Relaxed structures: Fm-3m VN(100) on P213 ZrOS(100)

4 cells of VN(100) on 1 of ZrOS(100), with [01-1] along [010]; the film is strained by −1.5% and −1.5% in the plane and +1.1% along its normal. The learned potential PET-MAD placed the film on the substrate, for up to three pairs of terminations. DFT then relaxed up to 6 Å on each side of the interface, with the rest of the substrate held and the rest of the film rigid, and the same atoms of each slab alone.

The interface (24 N, 14 O, 14 S, 24 V and 14 Zr atoms), relaxed in r2SCAN+rVV10:
90
Lattice="5.708 0 0 0 5.708 0 0 0 44.8" pbc="T T F"
O 0.837 0.576 6.953
Zr 4.854 1.415 7.121
S 3.427 5.129 7.051
O 3.295 2.33 8.102
S 0.43 3.29 8.058
Zr 1.885 0.961 8.591
Zr 3.895 3.849 9.366
S 5.213 0.503 9.815
O 2.337 5.128 9.891
S 2.393 2.365 10.911
O 5.17 3.416 10.96
Zr 1.05 4.66 11.429
Zr 4.686 1.832 12.217
O 0.54 0.54 12.7
S 3.327 5.235 12.767
S 0.473 3.327 13.713
O 3.394 2.314 13.78
Zr 1.832 1.022 14.262
Zr 3.876 3.876 15.071
S 5.235 0.473 15.621
O 2.314 5.168 15.553
S 2.381 2.381 16.567
O 5.168 3.394 16.634
Zr 1.022 4.686 17.116
Zr 4.686 1.832 17.925
O 0.54 0.54 18.407
S 3.327 5.235 18.475
S 0.473 3.327 19.42
O 3.394 2.314 19.488
Zr 1.832 1.022 19.97
Zr 3.898 3.88 20.78
O 2.323 5.158 21.245
S 5.234 0.481 21.292
S 2.368 2.371 22.318
O 5.175 3.41 22.341
Zr 1.026 4.709 22.799
Zr 4.653 1.878 23.67
O 0.398 0.497 24.08
S 3.304 5.231 24.216
S 0.548 3.329 25.07
Zr 1.927 1.264 25.239
O 3.566 2.372 25.341
N 1.982 1.124 27.342
N 4.924 1.121 27.357
V 3.55 2.519 27.506
N 2.037 4.023 27.516
N 4.818 4.01 27.465
V 0.537 2.713 27.581
V 3.492 5.387 27.636
V 0.493 5.366 27.679
V 2.044 1.158 29.368
V 4.859 1.192 29.407
V 2.014 4.004 29.502
V 4.88 3.989 29.505
N 0.602 2.565 29.61
N 3.443 2.585 29.584
N 3.454 5.441 29.598
N 0.591 5.463 29.606
N 2.025 1.154 31.603
N 4.87 1.162 31.615
N 2.02 4.015 31.645
N 4.876 4.006 31.628
V 0.589 5.452 31.737
V 0.597 2.551 31.75
V 3.424 2.578 31.751
V 3.457 5.45 31.752
V 2.023 1.163 33.718
V 4.878 1.163 33.718
N 0.597 2.59 33.718
N 3.451 2.59 33.718
V 2.023 4.017 33.718
V 4.878 4.017 33.718
N 0.597 5.444 33.718
N 3.451 5.444 33.718
N 2.026 1.159 35.761
N 4.88 1.159 35.761
N 2.026 4.013 35.761
N 4.88 4.013 35.761
V 0.596 2.586 35.896
V 3.45 2.586 35.896
V 0.596 5.439 35.896
V 3.45 5.439 35.896
V 2.023 1.164 37.699
V 4.877 1.164 37.699
V 2.023 4.018 37.699
V 4.877 4.018 37.699
N 0.6 2.593 37.964
N 3.454 2.593 37.964
N 0.6 5.447 37.964
N 3.454 5.447 37.964

The slab of P213 ZrOS(100) alone (14 O, 14 S and 14 Zr atoms), relaxed in r2SCAN+rVV10:
42
Lattice="5.708 0 0 0 5.708 0 0 0 32" pbc="T T F"
O 0.837 0.576 6.858
Zr 4.854 1.415 7.026
S 3.427 5.129 6.956
O 3.295 2.33 8.007
S 0.43 3.29 7.963
Zr 1.885 0.961 8.496
Zr 3.895 3.849 9.271
S 5.213 0.503 9.721
O 2.337 5.128 9.796
S 2.393 2.365 10.816
O 5.17 3.416 10.865
Zr 1.05 4.66 11.334
Zr 4.686 1.832 12.122
O 0.54 0.54 12.604
S 3.327 5.235 12.672
S 0.473 3.327 13.617
O 3.394 2.314 13.685
Zr 1.832 1.022 14.167
Zr 3.876 3.876 14.976
S 5.235 0.473 15.526
O 2.314 5.168 15.459
S 2.381 2.381 16.471
O 5.168 3.394 16.539
Zr 1.022 4.686 17.021
Zr 4.686 1.832 17.83
O 0.54 0.54 18.313
S 3.327 5.235 18.38
S 0.473 3.327 19.326
O 3.394 2.314 19.393
Zr 1.832 1.022 19.875
Zr 3.907 3.899 20.68
O 2.318 5.144 21.126
S 5.247 0.483 21.181
O 5.198 3.427 22.205
S 2.363 2.352 22.274
Zr 1.047 4.713 22.733
Zr 4.743 1.889 23.517
O 0.451 0.523 23.982
S 3.29 5.269 24.042
Zr 2.008 1.443 24.972
S 0.578 3.424 25.036
O 3.677 2.311 25.133

The strained slab of Fm-3m VN(100) alone (24 N and 24 V atoms), relaxed in r2SCAN+rVV10:
48
Lattice="5.708 0 0 0 5.708 0 0 0 24" pbc="T T F"
N 1.961 1.069 6.711
N 4.816 1.065 6.722
N 1.964 3.919 6.711
N 4.817 3.922 6.723
V 0.533 2.497 7.001
V 3.394 2.493 7.001
V 0.547 5.346 7.002
V 3.379 5.351 7.002
V 2.006 1.004 8.818
V 4.775 1.131 8.824
V 4.859 3.858 8.825
V 1.921 3.984 8.819
N 0.584 2.464 8.932
N 3.343 2.526 8.932
N 3.437 5.318 8.934
N 0.49 5.38 8.933
N 1.999 1.029 10.954
N 4.787 1.111 10.955
N 4.853 3.882 10.955
N 1.933 3.964 10.954
V 0.607 2.443 11.073
V 3.328 2.553 11.073
V 3.462 5.299 11.073
V 0.475 5.405 11.073
V 1.964 1.067 13.04
V 4.817 1.067 13.04
N 0.536 2.494 13.04
N 3.39 2.494 13.04
V 1.964 3.921 13.04
V 4.817 3.921 13.04
N 0.536 5.348 13.04
N 3.39 5.348 13.04
N 1.966 1.064 15.083
N 4.82 1.064 15.083
N 1.966 3.918 15.083
N 4.82 3.918 15.083
V 0.536 2.49 15.218
V 3.39 2.49 15.218
V 0.536 5.344 15.218
V 3.39 5.344 15.218
V 1.963 1.068 17.021
V 4.817 1.068 17.021
V 1.963 3.922 17.021
V 4.817 3.922 17.021
N 0.54 2.497 17.287
N 3.394 2.497 17.287
N 0.54 5.351 17.287
N 3.394 5.351 17.287

The interface (24 N, 14 O, 14 S, 24 V and 14 Zr atoms), relaxed in r2SCAN+rVV10:
90
Lattice="5.708 0 0 0 5.708 0 0 0 44.8" pbc="T T F"
S 2.578 2.355 6.689
O 5.412 3.293 6.847
Zr 1.189 4.28 7.532
Zr 4.662 1.896 8.08
O 0.548 0.471 8.351
S 3.433 5.222 8.602
O 3.439 2.306 9.7
S 0.511 3.268 9.691
Zr 1.829 0.99 9.986
Zr 3.849 3.899 10.963
S 5.26 0.463 11.441
O 2.299 5.192 11.367
S 2.381 2.381 12.409
O 5.168 3.394 12.476
Zr 1.022 4.686 12.958
Zr 4.686 1.832 13.768
O 0.54 0.54 14.25
S 3.327 5.235 14.317
O 3.394 2.314 15.33
S 0.473 3.327 15.263
Zr 1.832 1.022 15.812
Zr 3.876 3.876 16.622
O 2.314 5.168 17.104
S 5.235 0.473 17.171
S 2.381 2.381 18.117
O 5.168 3.394 18.184
Zr 1.022 4.686 18.666
Zr 4.686 1.832 19.476
O 0.54 0.54 19.958
S 3.327 5.235 20.025
S 0.458 3.323 20.989
O 3.398 2.327 21.061
Zr 1.837 1.035 21.495
Zr 3.88 3.847 22.399
O 2.288 5.144 22.72
S 5.212 0.461 22.807
S 2.325 2.361 23.88
O 5.154 3.342 24.032
Zr 0.989 4.711 24.273
Zr 4.599 1.631 25.175
S 3.19 5.22 25.508
O 0.336 0.328 25.672
N 4.557 1.951 27.354
N 1.761 1.946 27.453
V 0.37 0.52 27.716
V 3.07 0.474 27.726
V 0.364 3.28 27.831
V 3.1 3.405 27.806
N 1.674 4.753 27.779
N 4.619 4.751 27.837
V 4.574 1.874 29.477
V 1.74 1.86 29.552
N 0.296 0.491 29.785
N 3.159 0.469 29.775
N 0.296 3.274 29.767
N 3.155 3.292 29.77
V 1.697 4.738 29.758
V 4.612 4.751 29.767
N 1.725 1.888 31.78
N 4.58 1.895 31.763
N 1.725 4.749 31.841
V 0.284 0.5 31.915
V 3.163 0.502 31.916
V 0.305 3.287 31.915
V 3.159 3.28 31.908
N 4.581 4.744 31.856
N 0.299 0.457 33.893
N 3.153 0.457 33.893
V 1.726 1.884 33.893
V 4.58 1.884 33.893
N 0.299 3.311 33.893
N 3.153 3.311 33.893
V 1.726 4.738 33.893
V 4.58 4.738 33.893
N 1.728 1.88 35.936
N 4.582 1.88 35.936
N 1.728 4.734 35.936
N 4.582 4.734 35.936
V 0.298 0.452 36.071
V 3.152 0.452 36.071
V 0.298 3.306 36.071
V 3.152 3.306 36.071
V 1.725 1.884 37.874
V 4.579 1.884 37.874
V 1.725 4.738 37.874
V 4.579 4.738 37.874
N 0.302 0.459 38.139
N 3.156 0.459 38.139
N 0.302 3.313 38.139
N 3.156 3.313 38.139

The slab of P213 ZrOS(100) alone (14 O, 14 S and 14 Zr atoms), relaxed in r2SCAN+rVV10:
42
Lattice="5.708 0 0 0 5.708 0 0 0 33.6" pbc="T T F"
S 2.578 2.355 7.274
O 5.412 3.293 7.431
Zr 1.189 4.28 8.116
Zr 4.662 1.896 8.664
O 0.548 0.471 8.935
S 3.433 5.222 9.187
O 3.439 2.306 10.285
S 0.511 3.268 10.275
Zr 1.829 0.99 10.57
Zr 3.849 3.899 11.547
S 5.26 0.463 12.025
O 2.299 5.192 11.951
S 2.381 2.381 12.993
O 5.168 3.394 13.06
Zr 1.022 4.686 13.543
Zr 4.686 1.832 14.352
O 0.54 0.54 14.834
S 3.327 5.235 14.901
S 0.473 3.327 15.847
O 3.394 2.314 15.915
Zr 1.832 1.022 16.397
Zr 3.876 3.876 17.206
O 2.314 5.168 17.688
S 5.235 0.473 17.756
S 2.381 2.381 18.701
O 5.168 3.394 18.768
Zr 1.022 4.686 19.251
Zr 4.686 1.832 20.06
O 0.54 0.54 20.542
S 3.327 5.235 20.61
S 0.451 3.32 21.576
O 3.406 2.334 21.654
Zr 1.853 1.043 22.062
Zr 3.88 3.839 23.033
S 5.192 0.418 23.34
O 2.272 5.149 23.308
S 2.282 2.352 24.419
O 5.166 3.319 24.665
Zr 1.05 4.749 24.927
Zr 4.54 1.435 25.527
O 0.302 0.414 26.18
S 3.156 5.199 26.273

The interface (24 N, 14 O, 14 S, 24 V and 14 Zr atoms), relaxed in r2SCAN+rVV10:
90
Lattice="5.708 0 0 0 5.708 0 0 0 48" pbc="T T F"
S 5.55 0.614 7.229
O 5.296 3.346 8.246
Zr 0.767 4.808 8.78
Zr 4.797 1.88 9.407
S 3.228 5.301 9.76
O 0.475 0.588 10.136
O 3.336 2.386 10.879
S 0.463 3.357 11.04
Zr 1.879 1.055 11.532
Zr 3.884 3.859 12.272
O 2.33 5.158 12.756
S 5.209 0.477 12.873
S 2.381 2.381 13.789
O 5.168 3.394 13.856
Zr 1.022 4.686 14.338
Zr 4.686 1.832 15.148
O 0.54 0.54 15.63
S 3.327 5.235 15.697
S 0.473 3.327 16.643
O 3.394 2.314 16.71
Zr 1.832 1.022 17.192
Zr 3.876 3.876 18.002
O 2.314 5.168 18.484
S 5.235 0.473 18.551
S 2.381 2.381 19.497
O 5.168 3.394 19.564
Zr 1.022 4.686 20.047
Zr 4.686 1.832 20.856
O 0.54 0.54 21.338
S 3.327 5.235 21.405
S 0.484 3.333 22.337
O 3.37 2.312 22.417
Zr 1.823 1.017 22.919
Zr 3.821 3.895 23.672
S 5.237 0.523 24.159
O 2.356 5.228 24.295
O 5.19 3.461 25.111
S 2.446 2.409 25.366
Zr 0.917 4.721 25.766
Zr 4.884 1.888 26.429
O 0.315 0.426 26.996
S 0.321 3.403 27.877
N 1.819 1.727 30.062
N 4.645 1.726 30.06
V 0.404 3.075 30.32
N 1.815 4.604 30.264
N 4.642 4.609 30.298
V 0.38 0.363 30.407
V 3.214 0.387 30.405
V 3.231 3.118 30.416
V 1.779 1.781 32.173
V 4.674 1.776 32.176
N 0.378 0.338 32.349
N 3.228 0.354 32.338
V 1.816 4.602 32.285
V 4.652 4.599 32.299
N 0.376 3.186 32.359
N 3.23 3.167 32.361
N 1.795 1.761 34.36
N 4.661 1.755 34.358
N 1.806 4.607 34.404
N 4.652 4.614 34.41
V 0.38 0.348 34.501
V 3.226 0.344 34.484
V 3.226 3.143 34.507
V 0.359 3.178 34.507
N 0.375 0.335 36.472
N 3.229 0.335 36.472
V 1.802 1.762 36.472
V 4.656 1.762 36.472
N 0.375 3.189 36.472
N 3.229 3.189 36.472
V 1.802 4.616 36.472
V 4.656 4.616 36.472
N 1.804 1.758 38.515
N 4.658 1.758 38.515
N 1.804 4.612 38.515
N 4.658 4.612 38.515
V 0.375 0.33 38.65
V 3.229 0.33 38.65
V 0.375 3.184 38.65
V 3.229 3.184 38.65
V 1.802 1.763 40.453
V 4.656 1.763 40.453
V 1.802 4.617 40.453
V 4.656 4.617 40.453
N 0.379 0.338 40.718
N 3.232 0.338 40.718
N 0.379 3.192 40.718
N 3.232 3.192 40.718

The slab of P213 ZrOS(100) alone (14 O, 14 S and 14 Zr atoms), relaxed in r2SCAN+rVV10:
42
Lattice="5.708 0 0 0 5.708 0 0 0 34.56" pbc="T T F"
S 5.55 0.614 6.912
O 5.296 3.346 7.93
Zr 0.767 4.808 8.463
Zr 4.797 1.88 9.09
S 3.228 5.301 9.443
O 0.475 0.588 9.819
O 3.336 2.386 10.562
S 0.463 3.357 10.723
Zr 1.879 1.055 11.215
Zr 3.884 3.859 11.956
O 2.33 5.158 12.439
S 5.209 0.477 12.556
S 2.381 2.381 13.472
O 5.168 3.394 13.54
Zr 1.022 4.686 14.022
Zr 4.686 1.832 14.831
O 0.54 0.54 15.313
S 3.327 5.235 15.381
S 0.473 3.327 16.326
O 3.394 2.314 16.394
Zr 1.832 1.022 16.876
Zr 3.876 3.876 17.685
S 5.235 0.473 18.235
O 2.314 5.168 18.167
S 2.381 2.381 19.18
O 5.168 3.394 19.248
Zr 1.022 4.686 19.73
Zr 4.686 1.832 20.539
O 0.54 0.54 21.021
S 3.327 5.235 21.089
S 0.491 3.327 22.005
O 3.37 2.313 22.114
Zr 1.824 1.004 22.606
Zr 3.833 3.908 23.353
S 5.237 0.499 23.837
O 2.355 5.222 23.981
O 5.246 3.428 24.741
S 2.487 2.429 25.106
Zr 0.904 4.723 25.486
Zr 4.933 1.961 26.12
O 0.391 0.489 26.632
S 0.178 3.465 27.645
